HfZrCdC (C2/m)

This crystal was derived from Zr2ZnC (Cmcm; itself a constructed crystal) by replacing Zn by Cd, then making a 2 + 2 superlattice of Zr and Hf (001) planes (on the ordered crystal's own axes).

r2SCAN: meta-GGA DFT (VASP), gave the structure
PBEsol: plane-wave DFT (Quantum ESPRESSO), relaxed for itself
PET-OMat-S: machine-learned potential, relaxed for itself

Computing times, on virtual CPUs of a shared Intel Xeon server
Method | k-points | One run
r2SCAN (VASP) | 9×9×3 | not given
r2SCAN (GPAW) | 9×9×3 | 45 min on 8 CPUs
PBEsol (Quantum ESPRESSO) | 9×9×3 | not given
PET-OMat-S | n/a | under 1 s on 1 CPU
One run is the wall time to compute the 16-atom cell from scratch, at fixed geometry with those k-points, plus any analysis of its bands, orbitals and charges, which differs between methods.

The formation energy's elemental references include diamond-cubic C. The density of states is a broadened average over interpolated bands, and can be 20% or more from the value at the Fermi level itself.

The crystal is monoclinic (C2/m). Its primitive cell in extended XYZ format, in Å:
16
Lattice="0.5901 -3.2398 0 -8.6727 -3.2534 -0.0005 -0.0005 -0.0001 -9.2769" pbc="T T T"
C -4.799 -4.221 -5.776
C -4.794 -4.22 -1.184
C -3.289 -2.273 -8.093
C -3.284 -2.272 -3.502
Cd -0.488 -1.763 -5.785
Cd -0.494 -1.764 -1.173
Cd -7.589 -4.73 -8.104
Cd -7.595 -4.731 -3.493
Hf -6.562 -2.869 -5.769
Hf -1.521 -3.624 -3.509
Hf -3.518 -2.315 -5.794
Hf -4.565 -4.179 -3.483
Zr -6.592 -2.874 -1.189
Zr -1.491 -3.619 -8.089
Zr -3.5 -2.311 -1.164
Zr -4.583 -4.182 -8.113

At 0 K, PET-OMat-S finds no imaginary vibration in a supercell of 64 atoms.

Property | r2SCAN | PBEsol | PET-OMat-S
Formation energy (eV/atom) | −0.704 | −0.649 | −0.605
Volume per atom (Å³) | 17.40 | 16.94 | 17.48
Bulk modulus (GPa) | n/a | n/a | 112
Density of states within 0.4 eV of E_F (states/eV per atom) | 0.38 | 0.42 | n/a

It has no band gap in r2SCAN, and the states at the Fermi level are mainly Zr d and Hf d.